Relaxed surfaces of Zr2RuGa3 (Pm)

Miller indices refer to the conventional cell with roughly a = 10.0 Å, b = 4.2 Å, c = 6.6 Å, beta = 130.9°. A slab's termination, or an adsorbate's site, needn't be the most stable one. Unless it was free, the lattice is the bulk crystal's, which may come from another functional.

A (20-1) slab (18 Ga, 6 Ru and 12 Zr atoms), relaxed in r2SCAN with the first 12 atoms held:
36
Lattice="4.2132 0 0 0 10.0164 0 0 0 27.9482" pbc="T T F"
Zr 2.107 2.214 12.449
Zr 0 7.253 12.588
Ga 2.107 9.285 12.606
Ga 0 4.173 12.772
Ga 0 0.449 13.251
Ga 2.107 5.386 13.393
Ru 2.107 7.602 14.522
Ru 0 2.342 14.807
Zr 2.107 0.623 15.389
Ga 2.107 3.53 15.4
Zr 0 5.59 15.438
Ga 0 8.464 15.499
Ga 2.107 3.744 7.219
Ga 0 8.591 7.723
Zr 0 1.649 7.803
Zr 2.107 6.636 7.879
Ga 0 4.46 8.451
Ga 2.107 9.776 8.462
Ru 2.107 2.164 9.381
Ru 0 6.653 9.686
Zr 2.107 4.967 10.513
Ga 2.107 7.888 10.499
Zr 0 9.91 10.485
Ga 0 2.741 10.622
Zr 0 2.808 17.433
Zr 2.107 7.821 17.361
Ga 2.107 4.811 17.706
Ga 0 9.763 17.778
Ga 2.107 1.066 18.23
Ga 0 6.133 18.2
Ru 2.107 3.097 19.718
Ru 0 8.054 19.783
Zr 0 1.339 20.24
Zr 2.107 6.34 20.241
Ga 2.107 9.244 20.45
Ga 0 4.252 20.461

A (001) slab (18 Ga, 6 Ru and 12 Zr atoms), relaxed in r2SCAN with the first 16 atoms held:
36
Lattice="4.2132 0 0 0 9.9836 0 0 0 28.9165" pbc="T T F"
Ga 2.107 6.366 11.361
Ga 0 1.525 11.486
Ga 2.107 4.047 12.465
Ga 0 9.127 12.552
Ru 2.107 8.046 13.28
Zr 2.107 0.95 13.385
Zr 0 6.083 13.373
Ru 0 3.304 13.566
Ga 0 1.514 15.24
Zr 2.107 3.657 15.346
Ga 2.107 6.638 15.329
Zr 0 8.692 15.393
Ga 2.107 0.721 16.326
Ga 0 5.864 16.451
Ga 2.107 8.386 17.431
Ga 0 3.482 17.517
Ga 0 4.502 7.357
Ga 2.107 9.619 7.468
Ru 2.107 3.639 8.316
Zr 2.107 6.175 8.395
Zr 0 1.707 8.461
Ru 0 9.043 8.568
Ga 0 7.099 10.108
Zr 2.107 9.292 10.343
Ga 2.107 2.27 10.395
Zr 0 4.323 10.445
Zr 0 0.506 18.273
Ru 2.107 2.377 18.359
Zr 2.107 5.333 18.356
Ru 0 7.593 18.591
Zr 0 2.889 20.29
Ga 0 5.717 20.304
Zr 2.107 7.888 20.253
Ga 2.107 0.844 20.406
Ga 0 9.567 21.06
Ga 2.107 4.514 21.154

A (10-1) slab (12 Ga, 4 Ru and 8 Zr atoms), relaxed in r2SCAN with the first 11 atoms held:
24
Lattice="4.2132 0 0 0 7.5178 0 0 0 26.9614" pbc="T T F"
Ru 0 4.621 11.177
Ga 0 2.172 11.252
Ga 2.107 0.858 11.543
Zr 2.107 3.71 12.747
Zr 0 6.835 12.867
Ru 2.107 0.853 14.094
Ga 0 2.145 14.261
Ga 2.107 5.959 14.702
Ga 0 4.637 15.034
Zr 2.107 2.951 16.08
Zr 0 7.459 16.107
Ga 0 2.019 7.38
Ru 2.107 0.722 7.835
Ga 2.107 5.723 8.193
Ga 0 4.504 8.556
Zr 2.107 2.749 9.293
Zr 0 7.441 9.434
Ga 2.107 5.922 10.963
Ga 2.107 5.999 17.396
Ru 0 4.63 17.743
Ga 0 2.107 17.951
Ga 2.107 0.874 18.47
Zr 2.107 3.787 19.131
Zr 0 6.695 19.264

A (010) slab (18 Ga, 6 Ru and 12 Zr atoms), relaxed in r2SCAN with the first 12 atoms held:
36
Lattice="6.5941 0 0 0.0249 7.5178 0 0 0 25.5329" pbc="T T F"
Zr 0.063 0.036 11.713
Zr 3.419 0.671 11.713
Ru 1.735 2.891 11.713
Ga 5.593 2.862 11.713
Ga 1.819 5.34 11.713
Ga 4.829 5.357 11.713
Ga 5.257 1.541 13.82
Ga 1.396 1.608 13.82
Zr 3.308 3.797 13.82
Zr 0.051 4.545 13.82
Ru 4.665 6.65 13.82
Ga 2.115 6.652 13.82
Ga 5.774 2.536 7.289
Ga 2.322 5.666 7.267
Ga 4.797 4.924 7.437
Zr 3.321 0.915 7.748
Ru 1.669 3.2 7.659
Zr 6.6 7.37 7.891
Ru 4.653 6.532 9.381
Zr 0.161 4.402 9.508
Ga 1.302 1.647 9.617
Ga 2.102 6.646 9.639
Ga 5.188 1.519 9.676
Zr 3.325 3.705 9.666
Zr 6.607 7.44 15.833
Ga 5.365 2.88 15.895
Ga 1.846 5.257 15.857
Ga 4.587 5.38 15.943
Zr 3.429 0.579 16.028
Ru 1.341 2.741 16.134
Zr 3.209 3.546 17.648
Zr 6.577 4.704 17.776
Ru 4.908 6.981 17.88
Ga 1.433 1.112 18.089
Ga 5.592 1.917 18.27
Ga 2.451 6.251 18.254
